Relaxed structures from a DFT study of the Σ3 (111)[1-10] symmetric tilt grain boundary in fcc Al

They can include metastable forms and reference structures, such as a clean host or a free molecule. Learned potentials proposed many of the starting structures, and made any amorphous part.

One form of the boundary (Al12), relaxed in r2SCAN:
{"group": "P6_3/mmc", "cell": {"a": 2.825, "c": 27.727}, "sites": [["Al", "2a", 0, 0, 0], ["Al", "2b", 0, 0, 0.25], ["Al", "4f", "1/3", "2/3", 0.0832], ["Al", "4f", "1/3", "2/3", 0.6661]]}

The boundary's supercell (Al144), relaxed in r2SCAN:
144
Lattice="8.4739 4.8924 0 -8.4739 4.8924 0 0 0 27.7267" pbc="T T T"
Al -2.118 1.222 1.147
Al 0.706 1.223 1.147
Al -6.355 3.669 1.146
Al -3.53 3.669 1.147
Al -0.706 3.669 1.146
Al 2.119 3.668 1.146
Al 4.943 3.669 1.146
Al -4.944 6.115 1.146
Al -2.119 6.115 1.146
Al 0.706 6.114 1.146
Al 3.531 6.115 1.147
Al -0.706 8.561 1.147
Al -4.943 2.853 3.454
Al -2.118 2.853 3.454
Al 0.707 2.854 3.454
Al 3.532 2.853 3.454
Al -6.356 5.3 3.455
Al -3.531 5.299 3.454
Al -0.707 5.3 3.454
Al 2.118 5.299 3.455
Al 4.942 5.299 3.454
Al 7.768 5.299 3.455
Al -2.118 7.747 3.453
Al 0.707 7.746 3.455
Al -3.531 2.039 5.75
Al -0.705 2.038 5.75
Al 2.119 2.039 5.751
Al -4.944 4.486 5.751
Al -2.119 4.485 5.751
Al 0.706 4.485 5.751
Al 3.53 4.485 5.751
Al 6.354 4.485 5.751
Al -3.531 6.932 5.75
Al -0.706 6.931 5.751
Al 2.12 6.931 5.751
Al 0.705 9.376 5.75
Al -2.118 1.225 8.078
Al 0.706 1.225 8.078
Al -6.356 3.671 8.078
Al -3.531 3.671 8.078
Al -0.706 3.671 8.078
Al 2.118 3.672 8.079
Al 4.943 3.671 8.078
Al -4.943 6.118 8.078
Al -2.119 6.117 8.078
Al 0.706 6.118 8.078
Al 3.531 6.117 8.078
Al -0.707 8.564 8.078
Al -3.532 2.039 10.405
Al -0.706 2.04 10.405
Al 2.119 2.039 10.405
Al -7.768 4.485 10.405
Al -4.944 4.485 10.405
Al -2.119 4.485 10.406
Al 0.705 4.486 10.406
Al 3.53 4.485 10.406
Al 6.355 4.486 10.406
Al -3.53 6.931 10.406
Al -0.707 6.932 10.406
Al 2.118 6.931 10.406
Al -0.707 0.408 12.702
Al -4.943 2.854 12.702
Al -2.118 2.853 12.702
Al 0.707 2.854 12.702
Al 3.531 2.854 12.702
Al -6.356 5.3 12.701
Al -3.531 5.3 12.702
Al -0.706 5.3 12.701
Al 2.118 5.3 12.702
Al 4.943 5.3 12.701
Al -2.118 7.746 12.701
Al 0.706 7.746 12.701
Al -2.119 1.223 15.01
Al 0.706 1.224 15.01
Al -6.355 3.67 15.01
Al -3.531 3.67 15.01
Al -0.706 3.671 15.009
Al 2.119 3.67 15.01
Al 4.944 3.67 15.01
Al -4.943 6.116 15.01
Al -2.119 6.116 15.01
Al 0.706 6.116 15.01
Al 3.53 6.116 15.011
Al -0.706 8.562 15.01
Al -3.531 2.039 17.318
Al -0.707 2.039 17.318
Al 2.118 2.038 17.317
Al -7.768 4.486 17.318
Al -4.942 4.486 17.318
Al -2.118 4.485 17.318
Al 0.707 4.484 17.318
Al 3.531 4.485 17.318
Al 6.356 4.485 17.318
Al -3.532 6.931 17.318
Al -0.707 6.931 17.318
Al 2.118 6.932 17.318
Al -0.705 0.408 19.614
Al -4.943 2.854 19.614
Al -2.12 2.854 19.614
Al 0.706 2.853 19.615
Al 3.531 2.853 19.614
Al -6.354 5.299 19.614
Al -3.53 5.3 19.614
Al -0.706 5.3 19.614
Al 2.119 5.3 19.614
Al 4.944 5.299 19.615
Al -2.119 7.746 19.614
Al 0.705 7.747 19.614
Al 0.707 1.221 21.941
Al -3.531 3.667 21.942
Al -0.706 3.667 21.942
Al 2.119 3.668 21.942
Al 4.943 3.667 21.942
Al -4.943 6.114 21.941
Al -2.118 6.113 21.942
Al 0.706 6.113 21.942
Al 3.531 6.114 21.941
Al 6.356 6.114 21.941
Al -0.706 8.56 21.941
Al 2.118 8.56 21.941
Al -0.706 0.407 24.269
Al -4.942 2.854 24.269
Al -2.118 2.853 24.27
Al 0.707 2.853 24.27
Al 3.53 2.853 24.269
Al -6.355 5.299 24.269
Al -3.53 5.3 24.269
Al -0.705 5.299 24.269
Al 2.119 5.3 24.269
Al 4.944 5.3 24.269
Al -2.119 7.745 24.269
Al 0.706 7.745 24.269
Al -3.531 2.038 26.565
Al -0.706 2.039 26.565
Al 2.118 2.039 26.564
Al -7.767 4.484 26.565
Al -4.943 4.485 26.565
Al -2.118 4.485 26.565
Al 0.706 4.485 26.565
Al 3.531 4.485 26.565
Al 6.356 4.485 26.565
Al -3.531 6.931 26.565
Al -0.707 6.931 26.565
Al 2.118 6.932 26.566

The cleaved cell (Al12), relaxed in r2SCAN:
12
Lattice="2.8246 0 0 1.4123 2.4462 0 0 0 40.7267" pbc="T T F"
Al 0.707 1.223 7.434
Al 2.119 2.038 9.782
Al 2.119 0.407 12.12
Al 0.707 1.223 14.481
Al 2.119 2.038 16.844
Al 2.119 0.407 19.183
Al 0.707 1.223 21.545
Al 2.119 0.407 23.909
Al 2.119 2.038 26.251
Al 0.707 1.223 28.619
Al 2.119 0.407 30.956
Al 2.119 2.038 33.293
